Relaxed structures from a DFT study of self-trapped holes (a peroxide at charge +2) in amorphous In-Ga-Zn oxide (In:Ga:Zn = 1:1:2)

They can include metastable forms and reference structures, such as a clean host or a free molecule. Learned potentials proposed many of the starting structures, and made any amorphous part.

A periodic cell (Ga18In18O90Zn36, charge +2), relaxed in r2SCAN:
162
Lattice="12.8108 0 0 0 12.8108 0 0 0 12.8108" pbc="T T T"
Ga 1.48 0.184 0.094
Zn 0.285 4.256 0.256
O 6.826 5.177 0.308
O 11.957 5.835 0.359
Ga 3.244 3.231 0.525
O 3.856 9.028 0.517
O 2.544 1.573 0.601
Zn 7.428 7.057 0.567
O 8.691 10.282 0.62
O 2.085 4.645 0.718
Zn 1.882 8.563 0.717
In 4.345 11.211 0.74
O 5.145 0.385 0.836
Ga 9.162 12.069 0.798
O 12.072 2.677 1.006
Ga 6.85 0.792 1.208
O 4.465 6.055 1.405
Ga 11.442 9.854 1.353
Ga 10.489 3.537 1.528
O 7.137 2.604 1.651
O 0.612 12.681 1.71
O 10.81 8.2 1.892
In 11.529 0.707 2.02
In 5.897 4.432 2.028
Ga 2.722 5.816 2.013
Zn 4.981 8.267 1.988
O 0.445 9.606 1.999
Zn 3.737 1 2.14
O 4.28 3.142 2.107
O 9.842 1.985 2.233
Zn 11.52 6.372 2.167
O 1.803 7.383 2.206
O 7.021 7.915 2.203
Zn 7.569 9.882 2.179
O 10.71 11.41 2.178
O 8.047 12.623 2.237
O 5.686 10.346 2.266
O 3.361 11.809 2.505
O 10.371 4.902 2.71
In 1.45 11.192 2.942
In 8.211 1.848 3.455
O 7.024 5.187 3.548
Ga 0.589 8.278 3.469
O 2.507 4.905 3.593
Zn 9.952 8.391 3.573
Zn 4.875 11.174 3.71
O 12.703 6.49 3.9
O 4.741 7.849 3.877
Zn 9.742 11.514 3.862
O 3.057 1.491 3.961
Zn 3.569 3.363 3.971
O 8.717 9.833 3.968
O 11.909 1.014 4.076
Zn 9.058 4.999 4.108
In 6.776 7.191 4.248
O 6.245 1.016 4.314
In 1.068 1.222 4.443
O 1.982 9.279 4.359
O 11.868 8.82 4.518
O 9.366 6.873 4.621
O 9.033 0.367 4.735
O 0.337 3.627 4.713
Ga 1.203 5.432 4.771
O 1.199 11.999 4.822
O 8.336 3.351 5.026
Ga 3.387 8.213 5.007
Zn 4.48 0.867 5.24
Zn 6.564 4.121 5.271
O 4.188 11.663 5.373
Ga 7.366 0.177 5.536
O 4.694 3.655 5.516
Zn 10.832 0.44 5.613
O 2.665 6.621 5.624
In 11.285 6.756 5.663
O 6.983 11.245 5.742
O 10.64 11.284 5.653
O 1.136 2.863 5.806
O 6.959 8.554 5.829
Ga 8.21 9.887 5.793
Zn 4.285 5.551 6.039
O 6.184 5.941 6.027
Ga 11.697 9.869 6.05
In 2.302 10.825 6.128
O 0.337 5.618 6.486
In 12.026 3.658 6.63
O 10.47 5.059 6.635
O 3.791 9.253 6.561
Zn 5.354 10.549 6.58
O 10.681 1.955 6.851
Zn 8.774 2.619 6.856
O 10.993 8.352 6.995
O 0.402 10.241 6.998
O 4.214 1.223 7.14
O 7.479 1.161 7.059
Zn 6.8 7.295 7.268
Zn 4.051 3.161 7.491
Zn 1.868 6.271 7.48
O 8.827 9.925 7.579
O 3.486 5.001 7.798
O 2.298 11.672 8.147
Zn 9.4 5.397 8.194
O 5.769 11.271 8.338
In 5.952 0.777 8.409
O 8.352 3.776 8.425
O 8.483 7.094 8.419
Ga 9.78 8.501 8.374
Zn 3.871 8.615 8.443
Zn 2.917 0.582 8.475
Ga 0.492 11.276 8.51
Zn 11.316 1.462 8.64
O 12.544 3.114 8.591
O 2.248 7.629 8.709
O 5.528 7.602 8.709
O 5.441 2.836 8.97
O 12.142 12.6 8.966
Zn 4.501 5.926 9.137
In 7.859 11 9.087
O 2.579 2.175 9.394
Ga 6.88 3.761 9.587
O 7.41 0.083 9.78
In 12.409 4.755 9.807
Zn 4.538 11.253 9.866
O 10.335 5.104 10.047
O 10.545 8.546 10.028
O 0.319 10.426 10.145
O 4.654 0.379 10.189
Zn 0.937 2.049 10.243
O 6.223 5.397 10.15
In 7.185 7.349 10.191
O 3.704 9.537 10.242
O 0.168 6.611 10.27
O 7.669 9.352 10.3
O 10.439 1.711 10.391
Zn 9.483 3.372 10.356
Zn 4.173 2.333 10.506
Ga 1.929 7.145 10.464
O 9.617 11.424 10.518
O 3.465 6.243 10.809
Zn 12.328 8.629 10.791
Zn 8.954 0.547 10.883
O 7.7 2.87 10.968
In 11.637 11.82 11.024
Zn 2.005 10.262 11.099
O 0.072 3.423 11.311
Zn 6.208 12.654 11.409
O 0.307 0.58 11.523
In 9.348 9.489 11.584
O 1.378 8.454 11.696
Ga 4.832 9.059 11.691
O 5.462 10.827 11.773
O 5.908 7.609 11.924
Zn 11.586 1.926 12.026
O 4.42 3.533 11.973
In 10.279 5.934 12.017
O 8.736 7.292 11.952
In 4.968 5.611 12.079
O 11.431 9.937 12.313
O 7.799 0.269 12.485
O 2.469 11.502 12.474
O 9.694 3.998 12.698
O 10.643 0.133 12.793
Zn 7.796 3.494 12.762

A periodic cell (Ga18In18O90Zn36, charge +2), relaxed in HSE06:
162
Lattice="12.8108 0 0 0 12.8108 0 0 0 12.8108" pbc="T T T"
Ga 1.484 0.181 0.092
Zn 0.26 4.252 0.268
O 6.808 5.176 0.311
O 11.918 5.823 0.351
Ga 3.235 3.237 0.53
O 3.852 9.047 0.514
O 2.547 1.571 0.591
Zn 7.398 7.064 0.558
O 8.696 10.282 0.608
O 2.058 4.625 0.745
Zn 1.879 8.555 0.711
In 4.342 11.228 0.728
Ga 9.169 12.062 0.806
O 5.154 0.378 0.863
O 12.051 2.662 1.006
Ga 6.858 0.787 1.216
Ga 11.446 9.851 1.35
O 4.447 6.019 1.394
Ga 10.471 3.511 1.531
O 7.134 2.596 1.667
O 0.609 12.675 1.699
O 10.824 8.208 1.911
In 11.532 0.7 2.014
In 5.887 4.426 2.018
Ga 2.71 5.811 2.015
Zn 4.98 8.34 2.001
O 0.45 9.614 1.999
Zn 3.727 1.004 2.135
O 4.276 3.145 2.106
O 9.84 1.962 2.246
Zn 11.5 6.365 2.171
O 1.792 7.377 2.198
O 7.001 7.924 2.202
Zn 7.577 9.89 2.18
O 10.716 11.408 2.173
O 8.05 12.615 2.234
O 5.685 10.364 2.257
O 3.347 11.803 2.487
O 10.355 4.885 2.688
In 1.443 11.197 2.931
In 8.214 1.834 3.465
O 7.005 5.196 3.531
Ga 0.587 8.284 3.467
O 2.496 4.912 3.603
Zn 9.981 8.395 3.606
Zn 4.863 11.206 3.694
O 12.704 6.505 3.907
O 4.713 7.876 3.872
Zn 9.777 11.503 3.878
O 3.047 1.489 3.962
Zn 3.548 3.363 3.962
O 8.733 9.838 3.974
O 11.929 1.005 4.056
Zn 9.054 5.009 4.092
In 6.706 7.179 4.222
O 6.26 1.002 4.325
In 1.07 1.208 4.445
O 1.978 9.282 4.356
O 11.885 8.835 4.526
O 9.455 6.845 4.624
O 9.034 0.36 4.738
O 0.312 3.64 4.736
Ga 1.187 5.439 4.768
O 1.207 11.996 4.803
O 8.328 3.352 5.013
Ga 3.371 8.226 5.018
Zn 4.487 0.884 5.242
Zn 6.558 4.128 5.253
O 4.165 11.68 5.361
Ga 7.376 0.16 5.542
O 4.691 3.641 5.501
Zn 10.84 0.464 5.601
O 2.669 6.628 5.619
In 11.306 6.754 5.693
O 6.965 11.23 5.732
O 10.677 11.304 5.657
O 1.101 2.862 5.77
O 7.004 8.495 5.791
Ga 8.184 9.87 5.78
Zn 4.269 5.534 6.032
O 6.161 5.938 6.005
Ga 11.704 9.875 6.053
In 2.287 10.831 6.12
O 0.347 5.626 6.485
O 3.782 9.279 6.558
Zn 5.316 10.62 6.594
In 12.03 3.673 6.657
O 10.506 5.077 6.695
O 10.691 1.97 6.853
Zn 8.773 2.618 6.853
O 10.995 8.363 6.996
O 0.405 10.249 7.001
O 7.488 1.144 7.061
O 4.256 1.223 7.15
Zn 6.807 7.274 7.253
Zn 4.089 3.165 7.488
Zn 1.883 6.27 7.475
O 8.813 9.92 7.563
O 3.5 4.998 7.797
O 2.281 11.701 8.117
Zn 9.404 5.398 8.228
O 5.785 11.283 8.349
Zn 2.935 0.596 8.448
In 5.983 0.788 8.43
O 8.342 3.781 8.427
O 8.481 7.098 8.427
Ga 9.774 8.505 8.366
Zn 3.88 8.629 8.44
Ga 0.494 11.286 8.508
Zn 11.322 1.463 8.642
O 12.543 3.133 8.606
O 2.28 7.614 8.712
O 5.536 7.603 8.693
O 5.454 2.839 8.972
O 12.145 12.599 8.976
Zn 4.491 5.941 9.144
In 7.871 10.988 9.08
O 2.583 2.15 9.418
Ga 6.876 3.783 9.587
O 7.443 0.061 9.774
In 12.385 4.747 9.846
Zn 4.571 11.264 9.885
O 10.541 8.555 10.016
O 10.326 5.091 10.084
O 0.325 10.428 10.138
O 4.701 0.389 10.199
O 6.223 5.415 10.151
O 0.187 6.597 10.23
In 7.171 7.365 10.181
O 3.717 9.554 10.242
Zn 0.941 2.051 10.256
O 7.685 9.353 10.296
O 10.435 1.712 10.39
Zn 9.46 3.353 10.363
Zn 4.182 2.332 10.509
Ga 1.934 7.136 10.457
O 9.641 11.404 10.511
O 3.462 6.234 10.82
Zn 12.33 8.62 10.763
Zn 8.987 0.505 10.892
O 7.673 2.889 10.968
In 11.649 11.802 11.024
Zn 2.006 10.252 11.098
O 0.071 3.416 11.321
Zn 6.243 12.65 11.409
O 0.305 0.565 11.527
In 9.358 9.485 11.579
O 1.382 8.443 11.684
Ga 4.827 9.069 11.696
O 5.469 10.83 11.781
O 5.895 7.615 11.909
Zn 11.588 1.907 12.023
O 4.402 3.544 11.977
In 10.228 5.903 12.047
O 8.73 7.29 11.957
In 4.961 5.611 12.08
O 11.432 9.933 12.312
O 7.809 0.277 12.493
O 2.479 11.512 12.458
O 9.669 3.975 12.712
O 10.641 0.118 12.788
Zn 7.773 3.486 12.767

A periodic cell (Ga18In18O90Zn36, charge +1, net moment 1 μB), relaxed in r2SCAN:
162
Lattice="12.8108 0 0 0 12.8108 0 0 0 12.8108" pbc="T T T"
Ga 1.484 0.174 0.097
Zn 0.283 4.266 0.226
O 6.814 5.184 0.272
O 11.957 5.85 0.34
Ga 3.249 3.221 0.518
Zn 7.399 7.068 0.536
O 3.863 9.049 0.507
O 8.709 10.298 0.631
O 2.478 1.596 0.663
O 2.088 4.65 0.68
Zn 1.912 8.6 0.735
In 4.357 11.24 0.784
Ga 9.135 12.103 0.769
O 5.081 0.425 0.954
O 12.064 2.698 0.986
Ga 6.808 0.821 1.131
O 4.459 6.053 1.384
Ga 11.458 9.881 1.369
Ga 10.488 3.562 1.525
O 7.142 2.623 1.603
O 0.543 12.598 1.633
O 10.834 8.218 1.907
In 11.542 0.734 2.033
In 5.907 4.441 2.006
Ga 2.711 5.82 1.988
Zn 4.97 8.297 1.989
O 0.453 9.621 2.032
O 4.279 3.166 2.102
Zn 3.667 1.014 2.215
O 9.854 2.01 2.238
Zn 11.545 6.381 2.158
O 1.809 7.394 2.198
O 7.015 7.933 2.177
Zn 7.554 9.906 2.155
O 10.712 11.429 2.188
O 8.019 12.675 2.188
O 5.678 10.348 2.333
O 3.321 11.813 2.537
O 10.376 4.926 2.709
In 1.391 11.256 2.985
In 8.197 1.82 3.414
O 7.039 5.207 3.521
Ga 0.612 8.263 3.481
O 2.468 4.91 3.555
Zn 9.956 8.393 3.568
Zn 4.851 11.217 3.729
Zn 3.565 3.406 3.948
O 12.715 6.461 3.888
O 4.739 7.834 3.872
Zn 9.78 11.511 3.878
O 3.021 1.549 4.033
O 8.729 9.842 3.969
O 11.929 1.029 4.077
Zn 9.087 5.008 4.132
In 6.787 7.207 4.227
O 6.243 0.997 4.291
O 1.983 9.283 4.383
O 9.357 6.9 4.634
O 11.9 8.806 4.561
O 9.034 0.359 4.728
In 1.035 1.393 4.684
Ga 1.166 5.319 4.789
O 1.225 12.066 4.852
O 8.339 3.339 4.991
Ga 3.387 8.214 5.009
O 0.642 3.491 5.066
Zn 4.491 0.908 5.223
Zn 6.59 4.137 5.236
O 4.204 11.697 5.404
Ga 7.366 0.192 5.534
O 4.719 3.695 5.479
Zn 10.856 0.453 5.607
O 2.683 6.611 5.61
In 11.314 6.787 5.663
O 10.676 11.285 5.665
O 6.936 8.582 5.817
Ga 8.227 9.885 5.786
O 7.025 11.26 5.796
Zn 4.312 5.59 6.015
O 6.22 5.951 6.013
Ga 11.742 9.883 6.085
In 2.324 10.856 6.128
In 12.015 3.641 6.544
O 0.305 5.716 6.495
Zn 5.379 10.518 6.542
O 10.457 5.05 6.554
O 3.793 9.261 6.565
O 0.923 1.177 6.83
Zn 8.757 2.603 6.84
O 10.646 1.954 6.855
O 7.391 1.215 7.032
O 11.029 8.373 7.031
O 0.453 10.286 7.035
O 4.19 1.282 7.108
Zn 6.827 7.306 7.253
Zn 1.873 6.35 7.444
Zn 4.162 3.218 7.459
O 8.825 9.902 7.577
O 3.501 5.019 7.766
Zn 2.463 0.899 7.976
Zn 9.416 5.394 8.135
O 2.399 11.725 8.245
O 5.68 11.272 8.311
In 5.88 0.753 8.399
O 8.346 3.79 8.395
O 8.504 7.091 8.408
Ga 9.797 8.504 8.393
O 12.563 3.151 8.497
Zn 3.918 8.658 8.476
Zn 11.429 1.447 8.593
Ga 0.555 11.297 8.566
O 5.546 7.599 8.691
O 2.288 7.664 8.717
O 5.441 2.827 8.97
In 7.779 10.961 9.041
O 12.128 12.551 9.01
Zn 4.5 5.931 9.118
O 2.558 2.126 9.428
Zn 4.063 11.475 9.486
Ga 6.882 3.752 9.572
O 7.426 0.059 9.693
In 12.438 4.758 9.742
O 10.357 5.103 9.999
O 6.22 5.388 10.131
O 10.557 8.542 10.051
O 4.71 0.343 10.248
O 0.179 6.611 10.247
In 7.185 7.33 10.184
O 3.765 9.659 10.241
O 0.361 10.424 10.182
O 10.454 1.7 10.341
Zn 9.508 3.358 10.255
O 7.671 9.334 10.28
Zn 0.991 2.03 10.364
Zn 4.164 2.242 10.498
Ga 1.935 7.143 10.457
O 9.602 11.414 10.532
Zn 8.939 0.548 10.824
O 3.445 6.197 10.777
Zn 12.342 8.644 10.815
O 7.742 2.876 10.933
In 11.621 11.82 11.04
Zn 2.04 10.245 11.147
O 0.037 3.434 11.279
Zn 6.228 12.461 11.302
O 0.291 0.583 11.55
In 9.338 9.503 11.584
O 1.395 8.439 11.707
Ga 4.9 9.151 11.679
O 4.405 3.505 11.945
O 8.734 7.288 11.937
O 5.88 7.612 11.886
Zn 11.538 1.934 12.017
In 10.29 5.933 11.973
O 5.662 10.772 12.025
In 4.944 5.603 12.06
O 11.439 9.944 12.325
O 7.761 0.26 12.426
O 2.518 11.535 12.461
Zn 7.811 3.513 12.723
O 9.702 4.017 12.692
O 10.622 0.159 12.79

A periodic cell (Ga18In18O90Zn36, charge +1, net moment 1 μB), relaxed in HSE06:
162
Lattice="12.8108 0 0 0 12.8108 0 0 0 12.8108" pbc="T T T"
Ga 1.483 0.175 0.095
Zn 0.256 4.262 0.24
O 6.799 5.186 0.275
O 11.918 5.841 0.331
Ga 3.238 3.231 0.522
Zn 7.368 7.079 0.526
O 3.857 9.069 0.504
O 2.487 1.595 0.642
O 8.71 10.3 0.614
O 2.059 4.632 0.709
Zn 1.909 8.592 0.73
In 4.349 11.261 0.764
Ga 9.141 12.097 0.774
O 5.093 0.42 0.966
O 12.046 2.682 0.992
Ga 6.817 0.817 1.136
O 4.44 6.008 1.371
Ga 11.464 9.877 1.366
Ga 10.472 3.534 1.531
O 7.137 2.616 1.618
O 0.544 12.606 1.629
O 10.849 8.226 1.925
In 11.542 0.725 2.029
In 5.896 4.432 1.993
Ga 2.7 5.815 1.992
Zn 4.973 8.389 2.005
O 0.459 9.63 2.037
O 4.275 3.164 2.101
Zn 3.656 1.022 2.202
Zn 11.526 6.375 2.161
O 1.802 7.39 2.192
O 6.997 7.943 2.177
Zn 7.564 9.913 2.159
O 10.716 11.425 2.182
O 8.021 12.67 2.185
O 9.85 1.986 2.252
O 5.681 10.376 2.317
O 3.308 11.814 2.512
O 10.369 4.905 2.694
In 1.387 11.266 2.975
In 8.197 1.803 3.423
O 7.019 5.213 3.502
Ga 0.614 8.267 3.482
O 2.459 4.915 3.566
Zn 9.988 8.396 3.602
Zn 4.844 11.263 3.704
Zn 3.55 3.405 3.94
O 12.716 6.467 3.885
O 4.714 7.866 3.863
Zn 9.81 11.499 3.892
O 3.008 1.551 4.03
O 8.746 9.844 3.971
O 11.941 1.019 4.06
Zn 9.081 5.015 4.112
In 6.716 7.191 4.2
O 6.253 0.987 4.306
O 1.981 9.284 4.385
O 9.449 6.869 4.639
O 11.918 8.807 4.576
O 9.032 0.349 4.73
In 1.03 1.392 4.672
Ga 1.141 5.307 4.777
O 1.228 12.068 4.832
O 8.332 3.338 4.978
Ga 3.377 8.225 5.02
O 0.621 3.48 5.081
Zn 4.487 0.928 5.229
Zn 6.583 4.139 5.219
O 4.175 11.716 5.384
Ga 7.373 0.173 5.538
O 4.715 3.676 5.47
Zn 10.859 0.468 5.597
O 2.703 6.62 5.61
In 11.335 6.785 5.689
O 10.709 11.298 5.666
O 6.981 8.519 5.776
Ga 8.198 9.867 5.769
O 6.999 11.24 5.763
Zn 4.3 5.568 6.013
O 6.201 5.944 5.991
Ga 11.748 9.885 6.089
In 2.307 10.861 6.11
O 0.321 5.721 6.478
In 12.024 3.655 6.575
O 10.497 5.065 6.62
O 3.786 9.29 6.56
Zn 5.335 10.595 6.551
O 0.972 1.179 6.821
Zn 8.762 2.602 6.836
O 10.66 1.963 6.854
O 7.416 1.186 7.039
O 11.029 8.383 7.034
O 0.457 10.3 7.035
O 4.23 1.277 7.124
Zn 6.831 7.284 7.238
Zn 1.892 6.343 7.433
Zn 4.184 3.216 7.463
O 8.804 9.901 7.559
O 3.513 5.013 7.77
Zn 2.523 0.879 8.008
Zn 9.42 5.397 8.171
O 2.405 11.716 8.241
O 5.698 11.291 8.316
In 5.916 0.769 8.418
O 8.341 3.793 8.399
O 8.498 7.096 8.417
Ga 9.786 8.511 8.384
O 12.55 3.175 8.521
Zn 3.92 8.666 8.468
Zn 11.423 1.451 8.6
Ga 0.565 11.301 8.567
O 2.315 7.644 8.718
O 5.552 7.603 8.677
O 5.458 2.832 8.972
In 7.781 10.95 9.032
O 12.154 12.562 9.017
Zn 4.49 5.947 9.127
O 2.561 2.119 9.447
Zn 4.085 11.484 9.494
Ga 6.88 3.777 9.574
O 7.451 0.035 9.693
In 12.407 4.753 9.785
O 10.341 5.094 10.041
O 10.549 8.555 10.038
O 6.22 5.408 10.132
O 4.739 0.356 10.242
O 0.193 6.601 10.213
In 7.172 7.349 10.176
O 3.768 9.669 10.238
O 0.36 10.422 10.175
O 10.447 1.699 10.343
Zn 9.485 3.341 10.257
O 7.688 9.338 10.274
Zn 0.988 2.036 10.367
Zn 4.173 2.252 10.5
Ga 1.938 7.134 10.451
O 9.633 11.399 10.525
Zn 8.967 0.506 10.833
O 3.443 6.194 10.791
Zn 12.34 8.633 10.792
O 7.717 2.898 10.935
In 11.637 11.806 11.036
Zn 2.036 10.234 11.145
O 0.034 3.428 11.292
Zn 6.248 12.464 11.303
O 0.288 0.572 11.551
In 9.35 9.504 11.577
O 1.399 8.428 11.698
Ga 4.887 9.16 11.681
O 8.725 7.29 11.94
O 5.866 7.622 11.872
Zn 11.542 1.916 12.018
O 4.391 3.519 11.953
In 10.236 5.904 12.008
O 5.643 10.781 12.014
In 4.938 5.605 12.063
O 11.442 9.94 12.325
O 7.768 0.265 12.433
O 2.517 11.543 12.446
Zn 7.79 3.508 12.729
O 9.678 3.997 12.713
O 10.621 0.145 12.787

A periodic cell (Ga18In18O90Zn36), relaxed in r2SCAN:
162
Lattice="12.8108 0 0 0 12.8108 0 0 0 12.8108" pbc="T T T"
Ga 1.47 0.205 0.048
Zn 0.278 4.273 0.291
O 6.799 5.178 0.276
O 11.96 5.872 0.345
Ga 3.247 3.22 0.54
Zn 7.362 7.072 0.534
O 3.858 9.068 0.491
O 8.683 10.304 0.604
O 2.46 1.604 0.687
O 2.085 4.647 0.746
Zn 1.919 8.574 0.731
In 4.343 11.268 0.749
Ga 9.116 12.098 0.727
O 5.066 0.45 0.985
O 12.066 2.677 1.021
Ga 6.798 0.815 1.165
O 4.467 6.068 1.412
Ga 11.457 9.856 1.37
Ga 10.483 3.526 1.537
O 7.142 2.624 1.635
O 0.532 12.568 1.573
O 10.784 8.221 1.908
In 11.532 0.688 2.033
In 5.913 4.468 2.035
Ga 2.735 5.818 2.035
Zn 4.983 8.358 1.981
O 0.454 9.585 2.028
O 4.287 3.192 2.119
Zn 3.623 0.999 2.237
Zn 11.509 6.41 2.158
O 1.841 7.395 2.222
O 7.004 7.936 2.165
Zn 7.571 9.891 2.157
O 10.711 11.4 2.163
O 8.048 12.673 2.189
O 9.875 2.003 2.314
O 5.696 10.393 2.274
O 3.305 11.794 2.509
O 10.314 4.953 2.622
In 1.371 11.245 2.956
In 8.185 1.834 3.442
O 7.061 5.265 3.524
Ga 0.651 8.253 3.513
O 2.5 4.928 3.628
Zn 10.019 8.405 3.648
Zn 4.841 11.201 3.687
Zn 9.653 11.538 3.759
O 12.685 6.457 3.853
O 4.831 8.021 3.896
O 8.701 9.823 3.882
O 2.987 1.56 4.035
Zn 3.588 3.392 3.972
O 11.894 0.712 4.091
Zn 9.082 5.012 4.078
In 6.832 7.29 4.242
O 6.243 0.983 4.283
O 2.007 9.298 4.392
Ga 0.983 5.122 4.615
O 11.929 8.8 4.562
O 8.997 0.336 4.732
In 0.968 1.339 4.715
O 0.253 3.428 4.683
O 9.507 6.831 4.67
O 1.285 12.045 4.812
O 8.364 3.365 4.997
Ga 3.454 8.296 5.034
Zn 4.469 0.911 5.213
Zn 6.634 4.196 5.255
O 4.26 11.711 5.37
O 4.771 3.723 5.469
Ga 7.335 0.204 5.566
Zn 10.768 0.379 5.616
In 11.368 6.63 5.741
O 2.855 6.718 5.653
O 10.355 11.02 5.699
O 7.217 8.602 5.824
Ga 8.482 10 5.828
O 7.145 11.268 5.935
Zn 4.375 5.624 6.014
O 6.28 6.012 6.01
Ga 11.691 9.803 6.104
In 2.334 10.897 6.137
O 0.462 5.545 6.398
Zn 5.439 10.572 6.534
In 12.245 3.382 6.632
O 3.838 9.359 6.593
O 0.832 1.617 6.745
O 10.666 4.921 6.757
O 10.606 1.853 6.883
Zn 8.78 2.62 6.859
O 7.338 1.286 7.02
O 0.383 10.355 6.994
O 4.152 1.286 7.094
O 11.064 8.269 7.065
Zn 6.905 7.37 7.251
Zn 4.172 3.213 7.438
Zn 1.954 6.323 7.358
O 8.864 9.866 7.709
Zn 2.293 1.068 7.836
O 3.549 5.006 7.759
Zn 9.463 5.356 8.169
O 2.336 11.816 8.195
O 5.641 11.3 8.329
In 5.847 0.764 8.4
O 8.341 3.784 8.419
Ga 9.827 8.451 8.433
O 8.531 7.046 8.452
Zn 3.943 8.674 8.463
Ga 0.522 11.33 8.55
Zn 11.318 1.412 8.643
O 12.45 3.126 8.706
O 2.322 7.644 8.668
O 5.575 7.607 8.67
O 5.424 2.83 8.977
O 12.042 12.518 9.003
Zn 4.513 5.945 9.108
In 7.738 10.939 9.068
O 2.521 2.131 9.425
Zn 3.977 11.539 9.44
Ga 6.869 3.748 9.578
O 7.413 0.058 9.681
In 12.364 4.813 9.82
O 10.296 5.128 10.089
O 6.209 5.385 10.146
O 10.56 8.518 10.097
O 0.179 6.666 10.203
In 7.183 7.317 10.189
O 3.761 9.686 10.216
O 0.363 10.431 10.163
O 4.686 0.363 10.256
Zn 0.89 2.136 10.258
Zn 9.487 3.368 10.323
O 7.62 9.329 10.334
O 10.409 1.698 10.394
Ga 1.944 7.162 10.41
Zn 4.107 2.259 10.483
O 9.581 11.417 10.584
Zn 8.906 0.544 10.832
O 3.44 6.203 10.766
Zn 12.35 8.647 10.836
O 7.704 2.869 10.952
Zn 2.038 10.255 11.133
In 11.611 11.82 11.051
O 0.02 3.487 11.35
Zn 6.201 12.487 11.29
O 0.27 0.613 11.507
In 9.329 9.492 11.59
O 1.418 8.443 11.696
Ga 4.9 9.171 11.655
O 4.376 3.512 11.95
O 5.852 7.611 11.882
Zn 11.554 1.945 12.029
O 8.708 7.288 11.96
O 5.656 10.79 12.01
In 4.924 5.603 12.065
In 10.241 5.923 12.061
O 11.451 9.94 12.327
O 7.726 0.272 12.438
O 2.525 11.581 12.406
Zn 7.782 3.497 12.741
O 9.687 3.969 12.702
O 10.611 0.171 12.805

A periodic cell (Ga18In18O90Zn36, charge +1, net moment 1 μB), relaxed in HSE06:
162
Lattice="12.8108 0 0 0 12.8108 0 0 0 12.8108" pbc="T T T"
Ga 1.501 0.168 0.113
Zn 0.27 4.275 0.212
O 6.811 5.19 0.285
O 11.913 5.84 0.329
Ga 3.248 3.244 0.523
Zn 7.353 7.091 0.534
O 3.885 9.093 0.547
O 2.496 1.607 0.613
O 8.722 10.315 0.61
O 2.062 4.636 0.705
Zn 1.938 8.603 0.747
In 4.379 11.285 0.788
Ga 9.157 12.11 0.75
O 5.109 0.455 0.921
O 12.087 2.684 0.974
Ga 6.83 0.84 1.097
O 4.437 5.941 1.363
Ga 11.498 9.888 1.372
Ga 10.52 3.55 1.495
O 7.161 2.621 1.635
O 0.591 12.613 1.667
O 10.877 8.237 1.929
In 11.576 0.712 2.02
In 5.893 4.426 1.995
Ga 2.702 5.814 1.997
O 0.491 9.649 2.044
O 4.278 3.137 2.113
Zn 5.003 8.537 2.092
Zn 3.661 1.058 2.192
O 9.9 1.987 2.186
Zn 11.536 6.379 2.158
O 1.804 7.388 2.195
O 7.005 7.968 2.186
Zn 7.591 9.926 2.156
O 10.731 11.429 2.185
O 8.039 12.711 2.16
O 5.734 10.45 2.353
O 3.379 11.882 2.535
O 10.382 4.896 2.683
In 1.479 11.262 2.992
In 8.289 1.793 3.369
O 7.029 5.215 3.496
Ga 0.615 8.275 3.482
O 2.449 4.91 3.568
Zn 9.993 8.401 3.593
Zn 5.105 11.638 3.692
Zn 3.537 3.4 3.95
O 12.713 6.476 3.884
O 4.719 7.841 3.873
Zn 9.836 11.488 3.894
O 2.95 1.565 4.037
O 8.756 9.849 3.98
O 11.885 1.016 4.07
Zn 9.072 5.011 4.077
O 6.034 0.646 4.222
In 6.727 7.188 4.199
O 1.984 9.285 4.384
O 9.448 6.863 4.612
O 11.915 8.816 4.576
O 8.975 0.337 4.721
In 0.98 1.386 4.671
Ga 1.129 5.306 4.776
O 1.204 12.066 4.838
O 8.307 3.293 4.927
Ga 3.383 8.229 5.025
O 0.579 3.483 5.059
Zn 6.582 4.143 5.211
Zn 4.327 0.873 5.288
O 4.132 11.675 5.398
Ga 7.298 0.144 5.491
O 4.72 3.664 5.466
Zn 10.824 0.455 5.617
O 2.697 6.618 5.605
In 11.326 6.783 5.68
O 10.686 11.294 5.683
O 7.011 8.496 5.778
Ga 8.217 9.851 5.783
O 7.015 11.214 5.839
Zn 4.296 5.564 6.005
O 6.201 5.933 5.992
Ga 11.744 9.883 6.095
In 2.3 10.851 6.111
O 0.31 5.723 6.478
Zn 5.305 10.58 6.534
In 11.988 3.651 6.553
O 10.466 5.061 6.588
O 3.777 9.261 6.58
O 0.936 1.187 6.827
Zn 8.725 2.577 6.823
O 7.284 1.246 6.927
O 10.621 1.95 6.859
O 11.026 8.374 7.034
O 0.451 10.296 7.041
O 4.172 1.288 7.155
Zn 6.831 7.271 7.243
Zn 1.886 6.355 7.425
Zn 4.179 3.222 7.47
O 8.817 9.882 7.575
O 3.514 5.017 7.765
Zn 2.469 0.887 8.039
Zn 9.408 5.38 8.158
O 5.669 11.28 8.314
O 2.392 11.721 8.259
In 5.888 0.761 8.399
O 8.33 3.776 8.382
O 8.5 7.084 8.425
Ga 9.794 8.495 8.398
O 12.529 3.183 8.489
Zn 3.92 8.657 8.486
Zn 11.437 1.455 8.6
Ga 0.562 11.291 8.577
O 2.309 7.637 8.73
O 5.555 7.597 8.681
O 5.456 2.825 8.975
In 7.74 10.926 9.006
O 12.154 12.559 9.024
Zn 4.49 5.941 9.129
O 2.558 2.126 9.473
Zn 4.066 11.48 9.495
O 7.458 0.032 9.639
Ga 6.881 3.769 9.572
In 12.411 4.753 9.758
O 10.342 5.096 10.022
O 6.224 5.401 10.134
O 10.556 8.536 10.053
O 4.744 0.349 10.239
O 0.193 6.591 10.24
In 7.171 7.346 10.182
O 0.367 10.415 10.187
O 10.451 1.697 10.341
Zn 9.496 3.344 10.276
O 7.685 9.337 10.278
O 3.774 9.664 10.259
Zn 1.017 2.029 10.432
Zn 4.184 2.246 10.511
Ga 1.94 7.125 10.464
O 9.641 11.397 10.535
Zn 8.97 0.495 10.787
O 3.445 6.181 10.793
Zn 12.349 8.631 10.817
O 7.723 2.902 10.938
In 11.645 11.801 11.042
Zn 2.043 10.232 11.161
O 0.022 3.432 11.274
Zn 6.256 12.462 11.286
O 0.302 0.559 11.57
In 9.352 9.508 11.576
O 1.417 8.422 11.715
Ga 4.896 9.168 11.706
O 8.722 7.296 11.947
O 5.865 7.621 11.878
Zn 11.546 1.909 12.014
O 4.412 3.515 11.96
In 10.247 5.924 11.983
O 5.66 10.787 12.027
In 4.944 5.602 12.066
O 11.456 9.938 12.331
O 7.787 0.269 12.403
O 2.528 11.53 12.474
Zn 7.809 3.535 12.727
O 9.7 4.003 12.685
O 10.653 0.139 12.79
